Relaxed point defects in Cu2MgGeSe4 (I-42m)

Each is one defect in a periodic cell, named by the atoms that it adds and removes. Nearby atoms may have rearranged, and its site needn't be the most stable one. Unless it was free, the lattice is the bulk crystal's, which may come from another functional.

One interstitial H atom (Cu12Ge6HMg6Se24, charge +1), loosely relaxed in r2SCAN+rVV10:
49
Lattice="2.8494 -8.5483 -5.4988 2.8494 8.5483 -5.4988 8.5483 -2.8494 5.4988" pbc="T T T"
Cu 5.715 -2.899 -8.246
H 6.209 2.01 -7.554
Se 7.044 -4.393 -6.951
Se 4.365 -1.373 -6.994
Se 10.046 -1.417 -6.977
Se 4.304 4.302 -6.89
Se 7.248 1.151 -6.775
Ge 5.683 -5.746 -5.526
Mg 8.55 -2.905 -5.495
Ge 11.359 -0.023 -5.547
Ge 5.699 5.683 -5.501
Ge 5.623 -0.121 -5.403
Se 7.04 -7.054 -4.051
Se 4.401 -4.31 -4.081
Se 12.713 -1.398 -4.107
Se 4.32 7.012 -4.075
Se 10.07 -4.375 -4.044
Se 7.066 -1.396 -4.012
Se 4.363 1.317 -3.996
Se 10.048 1.285 -4.034
Se 7.002 4.337 -4.017
Cu 2.547 -5.343 -3.144
Cu 5.749 -8.646 -2.841
Cu 8.565 -5.729 -2.771
Cu 2.829 -0.042 -2.759
Cu 11.412 2.788 -2.765
Cu 8.568 5.645 -2.77
Cu 5.725 -2.864 -2.686
Cu 11.396 -2.869 -2.74
Cu 8.548 -0.047 -2.714
Cu 5.71 2.806 -2.7
Se 9.884 -7.248 -1.482
Se 7.229 -4.237 -1.46
Se 4.187 -1.532 -1.455
Se 1.49 1.47 -1.487
Se 9.894 4.131 -1.482
Se 9.908 -1.539 -1.438
Se 7.203 1.454 -1.438
Mg 11.38 -5.717 -0.053
Ge 8.554 -2.881 0.003
Mg 5.69 -0.036 0.017
Ge 8.548 2.817 -0.002
Mg 5.785 -5.607 0.12
Mg 11.355 -0.06 0.068
Se 9.896 -4.243 1.444
Se 7.203 -1.545 1.447
Se 9.879 1.488 1.475
Cu 8.54 -0.037 2.731
Mg 8.54 -2.894 5.436

One interstitial H atom (Cu12Ge6HMg6Se24, charge -1), relaxed in r2SCAN+rVV10:
49
Lattice="2.8494 -8.5483 -5.4988 2.8494 8.5483 -5.4988 8.5483 -2.8494 5.4988" pbc="T T T"
Cu 5.627 -2.883 -8.245
Cu 8.476 0.028 -8.177
Cu 5.599 2.967 -8.147
Se 7.008 -4.375 -6.964
Se 10.055 -1.338 -6.959
Se 4.319 -1.35 -6.939
Se 7.007 1.413 -6.934
Se 4.483 4.528 -6.781
Mg 2.903 2.974 -5.603
Ge 5.663 -5.726 -5.507
Mg 8.542 -2.865 -5.544
Mg 14.213 -2.847 -5.453
Ge 5.677 0.035 -5.514
Ge 11.371 0.007 -5.47
Se 4.328 -4.386 -4.055
Se 7.091 -1.301 -4.107
Se 4.309 1.396 -4.104
Se 7.003 -7.047 -4.037
Se 10.027 -4.345 -4.038
Se 12.743 -1.302 -4.008
Se 10.056 1.381 -4.013
Se 7.063 4.275 -3.98
Se 4.258 7.092 -3.965
Cu 5.778 -2.882 -2.907
Cu 2.795 0.036 -2.878
Cu 11.386 -2.832 -2.75
Cu 8.529 -5.715 -2.749
Cu 8.525 0.048 -2.722
Cu 5.672 2.796 -2.714
Cu 8.553 5.619 -2.69
Cu 11.464 2.784 -2.643
Se 4.247 -1.473 -1.746
Se 7.183 -4.185 -1.478
Se 9.891 -1.474 -1.457
Se 1.477 1.454 -1.46
Se 9.88 -7.206 -1.438
Se 7.127 1.449 -1.38
Se 9.901 4.148 -1.394
Mg 5.702 -5.678 0.022
Mg 11.374 -5.697 0.038
Ge 8.533 -2.834 -0.016
Mg 5.548 -0.141 0.014
Ge 8.509 2.82 0.022
Ge 3.246 -2.426 0.26
H 4.219 -1.447 1.113
Se 9.821 -4.211 1.442
Se 7.178 -1.546 1.463
Se 9.849 1.454 1.457
Cu 8.508 -0.038 2.77
